Relaxed structures: Pm-3m CoAl(111) on Fm-3m PrH2(111)

1 cell of CoAl(111) on 1 of PrH2(111), with [1-10] along [10-1]; the film is strained by −1.6% and −1.6% in the plane and +0.7% along its normal. The learned potential PET-MAD placed the film on the substrate, for up to three pairs of terminations. DFT then relaxed up to 6 Å on each side of the interface, with the rest of the substrate held and the rest of the film rigid, and the same atoms of each slab alone.

The interface (8 Al, 8 Co, 8 H and 4 Pr atoms), relaxed in r2SCAN+rVV10:
28
Lattice="3.9185 0 0 -1.9592 3.3935 0 0 0 38.4" pbc="T T F"
H -0.004 2.262 6.79
Pr 1.957 3.391 7.733
H 1.95 1.128 8.507
H -0.001 0.001 10.074
Pr 1.96 1.13 10.955
H 0 2.262 11.812
H 1.97 1.133 13.375
Pr 0.011 2.264 14.18
H 0.011 0.003 15.026
H 0.022 2.266 16.54
Pr 0.021 0.005 17.531
H 1.979 1.137 17.885
Co 1.991 1.134 19.441
Al 0.03 2.267 20.089
Co 0.032 0.003 20.99
Al 1.99 1.136 21.82
Co 0.032 2.266 22.648
Al 0.031 0.004 23.428
Co 1.99 1.135 24.276
Al 0.031 2.267 25.088
Co 0.031 0.004 25.907
Al 1.99 1.135 26.715
Co 0.031 2.267 27.522
Al 0.03 0.004 28.349
Co 1.99 1.136 29.126
Al 0.03 2.266 30.051
Co 0.03 0.002 30.73
Al 1.988 1.134 31.599

The strained slab of Pm-3m CoAl(111) alone (8 Al and 8 Co atoms), relaxed in r2SCAN+rVV10:
16
Lattice="3.9185 0 0 -1.9592 3.3935 0 0 0 25.6" pbc="T T F"
Co 1.991 1.137 6.733
Al 0.032 2.268 7.388
Co 0.032 0.006 8.225
Al 1.992 1.137 9.05
Co 0.033 2.268 9.887
Al 0.033 0.005 10.671
Co 1.992 1.136 11.514
Al 0.032 2.268 12.326
Co 0.032 0.005 13.145
Al 1.991 1.136 13.953
Co 0.032 2.267 14.76
Al 0.032 0.005 15.587
Co 1.992 1.137 16.364
Al 0.031 2.267 17.29
Co 0.032 0.003 17.968
Al 1.99 1.135 18.837

The interface (8 Al, 8 Co, 8 H and 4 Pr atoms), relaxed in r2SCAN+rVV10:
28
Lattice="3.9185 0 0 -1.9592 3.3935 0 0 0 38.4" pbc="T T F"
H -0.004 2.262 6.743
Pr 1.957 3.391 7.686
H 1.95 1.128 8.461
H -0.001 0.001 10.028
Pr 1.96 1.13 10.908
H 0 2.262 11.766
H 1.965 1.128 13.337
Pr 0.005 2.259 14.125
H -1.954 3.391 15.005
H 0.01 2.257 16.547
Pr -1.949 3.388 17.448
H 1.969 1.126 17.763
Al 1.964 1.129 19.586
Co 0.005 2.26 20.297
Al -1.953 3.39 21.047
Co 1.964 1.129 21.964
Al 0.005 2.26 22.737
Co -1.954 3.391 23.577
Al 1.964 1.129 24.393
Co 0.005 2.26 25.215
Al -1.954 3.391 26.034
Co 1.964 1.129 26.835
Al 0.004 2.26 27.671
Co -1.954 3.391 28.447
Al 1.964 1.128 29.287
Co 0.005 2.26 30.096
Al -1.955 3.391 30.957
Co 1.964 1.129 31.594

The strained slab of Pm-3m CoAl(111) alone (8 Al and 8 Co atoms), relaxed in r2SCAN+rVV10:
16
Lattice="3.9185 0 0 -1.9592 3.3935 0 0 0 25.6" pbc="T T F"
Al 1.97 1.126 6.69
Co 0.006 2.259 7.61
Al -1.955 3.392 8.268
Co 1.966 1.128 9.212
Al 0.005 2.26 9.985
Co -1.954 3.391 10.83
Al 1.963 1.129 11.626
Co 0.004 2.261 12.457
Al -1.955 3.392 13.277
Co 1.964 1.13 14.078
Al 0.004 2.26 14.914
Co -1.955 3.392 15.69
Al 1.963 1.129 16.529
Co 0.005 2.26 17.339
Al -1.955 3.392 18.2
Co 1.963 1.129 18.837
